Relaxed point defects in Ca3Al2Cu2S2O5 (I4/mmm)

Each is one defect in a periodic cell, named by the atoms that it adds and removes. Nearby atoms may have rearranged, and its site needn't be the most stable one. Unless it was free, the lattice is the bulk crystal's, which may come from another functional.

Al in place of one Ca atom (Al19Ca26Cu18O45S18, charge +1), loosely relaxed in r2SCAN:
126
Lattice="11.1223 0 0 0 11.1223 0 5.5612 5.5612 12.7978" pbc="T T T"
O 7.417 0.023 0.007
O 0.079 0.075 0.015
O 3.634 0.077 0.014
O 0.08 3.63 0.014
O 3.632 3.628 0.015
O 7.417 3.682 0.006
Ca 5.582 5.579 -0.001
Ca 9.252 5.58 -0.001
O 0.028 7.412 0.006
O 3.685 7.413 0.006
O 7.416 7.412 0.013
Ca 5.583 9.247 -0.001
Ca 9.252 9.247 -0.001
Al 3.731 3.726 1.785
Al 7.417 3.678 1.784
Al 11.102 3.728 1.785
Al 3.683 7.412 1.784
Al 7.417 7.413 1.797
Al 11.153 7.412 1.784
Al 3.732 11.098 1.785
Al 7.417 11.148 1.785
Al 11.103 11.098 1.785
O 5.543 3.668 2.035
O 9.289 3.668 2.034
O 3.672 5.539 2.034
O 11.163 5.54 2.036
O 3.673 9.286 2.034
O 11.162 9.286 2.034
O 5.544 11.158 2.035
O 9.29 11.157 2.034
O 7.417 1.852 2.112
O 7.417 5.542 2.056
O 1.857 7.413 2.111
O 5.546 7.412 2.056
O 9.288 7.412 2.056
O 7.417 9.284 2.056
O 3.59 1.851 2.217
O 11.243 1.852 2.214
O 1.855 3.586 2.217
O 1.856 11.239 2.215
Al 1.855 1.851 2.706
Ca 5.551 5.549 3.546
Ca 9.283 5.548 3.546
Ca 5.551 9.277 3.546
Ca 9.282 9.278 3.545
Ca 5.556 1.852 3.593
Ca 9.278 1.851 3.592
Ca 1.857 5.554 3.594
Ca 1.856 9.272 3.592
S 3.715 3.713 4.919
S 7.415 3.708 4.91
S 11.119 3.712 4.917
S 3.709 7.412 4.911
S 7.417 7.412 4.898
S 11.126 7.412 4.91
S 3.714 11.115 4.916
S 7.414 11.122 4.909
S 11.119 11.115 4.914
Cu 5.546 3.703 6.406
Cu 9.284 3.704 6.397
Cu 12.974 3.688 6.373
Cu 3.706 5.545 6.407
Cu 11.136 5.545 6.403
Cu 7.412 5.55 6.399
Cu 5.554 7.41 6.399
Cu 9.278 7.409 6.391
Cu 12.982 7.409 6.418
Cu 3.707 9.281 6.398
Cu 7.413 9.275 6.39
Cu 11.132 9.279 6.393
Cu 5.547 11.133 6.404
Cu 9.281 11.129 6.393
Cu 12.974 11.138 6.375
Cu 3.69 12.973 6.373
Cu 7.412 12.981 6.418
Cu 11.139 12.973 6.376
S 5.564 5.559 7.907
S 9.272 5.557 7.901
S 12.979 5.555 7.917
S 5.562 9.268 7.901
S 9.272 9.268 7.896
S 12.98 9.269 7.912
S 5.558 12.976 7.917
S 9.274 12.975 7.913
S 12.978 12.975 7.907
Ca 7.418 7.415 9.175
Ca 11.128 7.416 9.248
Ca 14.828 7.414 9.25
Ca 7.418 11.124 9.249
Ca 11.129 11.123 9.263
Ca 14.826 11.125 9.265
Ca 7.418 14.824 9.251
Ca 11.13 14.823 9.265
Ca 14.825 14.822 9.266
O 7.417 5.57 10.719
O 5.573 7.414 10.719
O 9.261 7.414 10.718
O 7.418 9.257 10.718
O 11.118 5.566 10.778
O 14.837 5.566 10.779
O 12.978 7.413 10.758
O 11.119 9.262 10.78
O 14.838 9.262 10.781
O 5.569 11.115 10.778
O 9.265 11.115 10.779
O 12.978 11.118 10.769
O 7.417 12.974 10.759
O 11.123 12.974 10.767
O 14.833 12.974 10.769
O 5.568 14.834 10.779
O 9.265 14.834 10.781
O 12.977 14.83 10.77
Al 5.559 5.556 11.016
Al 9.275 5.557 11.015
Al 12.977 5.554 11.023
Al 5.56 9.272 11.016
Al 9.275 9.271 11.016
Al 12.978 9.273 11.022
Al 5.557 12.974 11.022
Al 9.277 12.974 11.022
Al 12.977 12.974 11.023
Ca 7.417 7.412 12.387
Ca 11.168 7.413 12.702
Ca 14.791 7.412 12.702
Ca 7.417 11.161 12.698
Ca 7.417 14.788 12.699

Al in place of one Cu atom (Al19Ca27Cu17O45S18, charge +2), relaxed in r2SCAN:
126
Lattice="11.1223 0 0 0 11.1223 0 5.5612 5.5612 12.7978" pbc="T T T"
Ca 5.561 5.559 0.083
Ca 5.561 9.272 0.083
Al 3.703 3.713 1.759
Al 7.418 3.713 1.759
Al 11.122 3.696 1.76
Al 3.697 7.416 1.76
Al 7.425 7.415 1.759
Al 11.122 7.415 1.77
Al 3.703 11.117 1.759
Al 7.419 11.118 1.759
Al 11.122 11.136 1.76
O 3.721 1.854 2.007
O 7.4 1.854 2.01
O 5.561 3.724 2.032
O 3.711 5.569 2.041
O 7.411 5.569 2.04
O 1.847 7.415 2.046
O 5.561 7.415 1.99
O 9.275 7.415 2.047
O 3.711 9.261 2.042
O 7.411 9.262 2.041
O 5.561 11.106 2.03
O 11.122 1.855 2.1
O 1.853 3.718 2.067
O 9.269 3.717 2.067
O 11.122 5.552 2.076
O 11.122 9.278 2.073
O 1.852 11.113 2.069
O 9.269 11.113 2.067
Ca 1.901 1.854 3.444
Ca 9.222 1.854 3.444
Ca 5.56 1.854 3.481
Ca 1.874 5.581 3.498
Ca 5.561 5.574 3.511
Ca 9.248 5.581 3.498
Ca 1.874 9.25 3.499
Ca 9.248 9.25 3.498
Ca 5.561 9.257 3.512
S 3.714 3.714 4.878
S 7.407 3.713 4.879
S 3.711 7.414 4.883
S 7.411 7.414 4.882
S 11.122 7.415 4.915
S 3.714 11.115 4.878
S 7.408 11.115 4.878
S 11.122 3.644 5.004
S 11.122 11.187 5.003
Cu 3.752 12.973 6.34
Cu 7.372 12.973 6.344
Cu 5.56 3.728 6.385
Cu 9.166 3.804 6.39
Cu 13.078 3.803 6.391
Cu 3.746 5.6 6.385
Cu 7.377 5.601 6.385
Cu 11.122 5.594 6.439
Cu 5.56 7.411 6.394
Cu 9.254 7.412 6.388
Cu 12.991 7.411 6.39
Cu 3.746 9.224 6.385
Cu 7.378 9.224 6.384
Cu 11.123 9.232 6.439
Cu 9.168 11.022 6.389
Cu 13.078 11.023 6.389
Cu 5.56 11.097 6.384
Al 11.123 12.976 6.385
S 9.338 12.975 7.773
S 12.907 12.975 7.77
S 5.562 5.561 7.892
S 9.26 5.568 7.897
S 12.984 5.568 7.897
S 5.562 9.266 7.891
S 9.261 9.26 7.897
S 12.985 9.26 7.896
S 5.561 12.975 7.861
Ca 7.41 7.416 9.262
Ca 11.123 7.416 9.291
Ca 14.835 7.416 9.262
Ca 7.391 11.099 9.278
Ca 11.123 11.085 9.331
Ca 14.853 11.099 9.278
Ca 7.39 14.853 9.279
Ca 11.123 14.867 9.331
Ca 14.853 14.853 9.279
O 7.412 5.572 10.741
O 11.122 5.569 10.749
O 14.832 5.572 10.743
O 5.561 7.416 10.746
O 7.413 9.26 10.743
O 11.122 9.263 10.748
O 14.832 9.26 10.743
O 5.56 11.118 10.748
O 9.256 11.13 10.696
O 12.989 11.129 10.697
O 7.412 12.976 10.678
O 11.122 12.977 10.725
O 14.832 12.976 10.677
O 9.255 14.824 10.695
O 12.989 14.824 10.696
O 9.262 7.415 10.764
O 12.981 7.415 10.763
O 5.561 14.835 10.751
Al 5.561 5.562 11.016
Al 9.267 5.551 11.014
Al 12.976 5.551 11.014
Al 5.561 9.27 11.016
Al 9.268 9.281 11.014
Al 12.976 9.28 11.014
Al 5.561 12.976 11.006
Al 9.265 12.977 11.017
Al 12.978 12.977 11.016
Ca 7.425 7.416 12.68
Ca 14.82 7.415 12.681
O 5.562 5.576 12.791
Ca 11.122 7.416 12.781
O 5.561 9.257 12.791
O 9.255 9.309 12.786
O 12.988 9.306 12.785
Ca 7.412 11.119 12.793
Ca 14.831 11.119 12.795
O 5.56 12.974 12.787
O 9.228 12.977 12.783
O 13.017 12.977 12.782
Ca 7.412 14.834 12.792
Ca 14.831 14.835 12.795
O 9.252 16.644 12.786
O 12.99 16.647 12.785
